Relaxed structures: P21/c La2Si2O7(011) on Fd-3m Ge(110)

1 cell of La2Si2O7(011) on 4 of Ge(110), with [100] along [001]; the film is strained by +4.3% and +1.4% in the plane and −2.2% along its normal. The learned potential PET-MAD placed the film on the substrate, for up to three pairs of terminations. DFT then relaxed up to 6 Å on each side of the interface, with the rest of the substrate held and the rest of the film rigid, and the same atoms of each slab alone.

The strained slab of P21/c La2Si2O7(011) alone (24 La, 84 O and 24 Si atoms), relaxed in r2SCAN+rVV10:
132
Lattice="0 5.658 0 -16.0032 0 0 0 0 33.6" pbc="T T F"
La -11.888 0.475 6.625
O -3.803 1.605 6.77
O -11.549 2.767 6.816
O -4.197 4.386 7.04
O -9.816 0.181 7.089
O -0.786 4.424 7.345
La -5.988 0.367 7.479
Si -4.008 2.929 7.701
O -13.324 4.526 7.744
O -0.576 1.619 7.854
O -13.569 1.694 7.852
Si -12.655 3.055 7.956
La -2.444 0.18 8.074
Si -0.943 3.122 8.289
O -7.804 4.551 8.275
Si -8.855 0.13 8.379
O -7.87 1.435 8.5
O -5.261 2.445 8.607
O -2.612 3.05 8.638
La -14.902 0.156 9.092
O -12.088 3.039 9.51
O -5.455 5.247 9.51
O -0.186 3.598 9.64
O -9.806 0.064 9.708
La -6.986 3.061 10.069
O -3.276 0.312 10.62
O -0.715 0.696 10.667
O -14.062 1.677 10.821
Si -4.896 0.072 10.933
Si -12.975 2.907 10.87
O -13.803 4.301 11.161
Si -9.365 0.103 11.268
O -5.56 1.42 11.544
Si -1.971 0.361 11.609
O -8.315 4.526 11.615
O -8.574 1.474 11.704
La -0.041 2.991 11.808
O -5.17 4.504 11.966
O -12.047 2.488 12.127
O -10.66 5.433 12.175
O -1.84 4.647 12.467
O -2.051 1.602 12.689
La -12.943 0.242 12.884
La -9.995 3.105 13.018
La -6.93 0.171 13.349
La -3.981 3.027 13.483
O -14.869 1.664 13.678
O -15.08 4.276 13.894
O -4.875 0.774 14.238
O -6.264 3.486 14.189
O -11.757 4.423 14.401
La -0.876 0.273 14.561
O -8.35 1.794 14.666
O -11.409 1.822 14.8
Si -14.953 2.908 14.78
O -8.601 4.407 14.771
Si -7.558 3.163 15.1
O -3.116 4.632 15.186
Si -12.05 3.189 15.431
Si -3.943 0.355 15.485
O -2.892 1.601 15.631
O -0.291 2.539 15.606
O -13.637 2.966 15.731
La -10.104 0.212 16.183
O -7.147 3.144 16.668
O -0.736 5.268 16.724
O -4.858 0.157 16.816
O -11.273 3.683 16.762
La -1.907 3.089 17.299
O -14.378 0.338 17.755
O -11.72 0.76 17.871
O -9.116 1.699 17.852
Si -8.062 2.943 17.998
Si -15.965 0.11 18.053
O -8.888 4.323 18.301
Si -4.45 0.137 18.385
Si -13.058 0.39 18.702
O -0.604 1.476 18.683
O -3.406 4.552 18.714
O -3.66 1.504 18.821
La -11.13 3.021 18.926
O -0.255 4.534 19.084
O -7.132 2.518 19.244
O -5.745 5.463 19.293
O -12.929 4.677 19.584
O -13.14 1.632 19.806
La -8.028 0.272 20.002
La -5.08 3.135 20.136
La -2.015 0.201 20.467
La -15.069 3.057 20.601
O -9.954 1.694 20.796
O -10.165 4.306 21.012
O -1.349 3.516 21.307
O -15.964 0.805 21.356
O -6.842 4.453 21.519
La -11.965 0.303 21.679
O -3.435 1.824 21.784
O -6.494 1.852 21.917
Si -10.039 2.937 21.897
O -3.686 4.437 21.888
Si -2.646 3.191 22.219
O -14.208 4.671 22.338
Si -7.154 3.207 22.525
Si -15.038 0.408 22.617
O -13.965 1.644 22.666
O -11.408 2.62 22.67
O -8.738 2.98 22.843
La -5.081 0.18 23.415
O -2.241 3.217 23.785
O -6.472 3.678 23.908
O -11.847 5.437 23.943
O -15.918 0.327 23.983
La -13.046 3.188 24.328
O -9.391 0.306 24.799
O -6.744 0.723 25.031
O -4.2 1.807 24.961
Si -3.194 3.086 25.113
Si -10.989 0.302 25.199
O -4.223 4.334 25.282
Si -15.308 0.349 25.522
O -14.375 4.658 25.605
O -14.656 1.827 25.736
O -11.337 1.833 25.68
Si -8.098 0.309 25.806
La -6.115 2.911 25.923
O -2.177 2.949 26.357
O -11.171 4.865 26.396
O -8.042 4.491 26.517
O -0.418 0.025 26.646
La -0.132 3.399 26.792
O -8.281 1.556 26.869
La -9.935 3.135 26.982
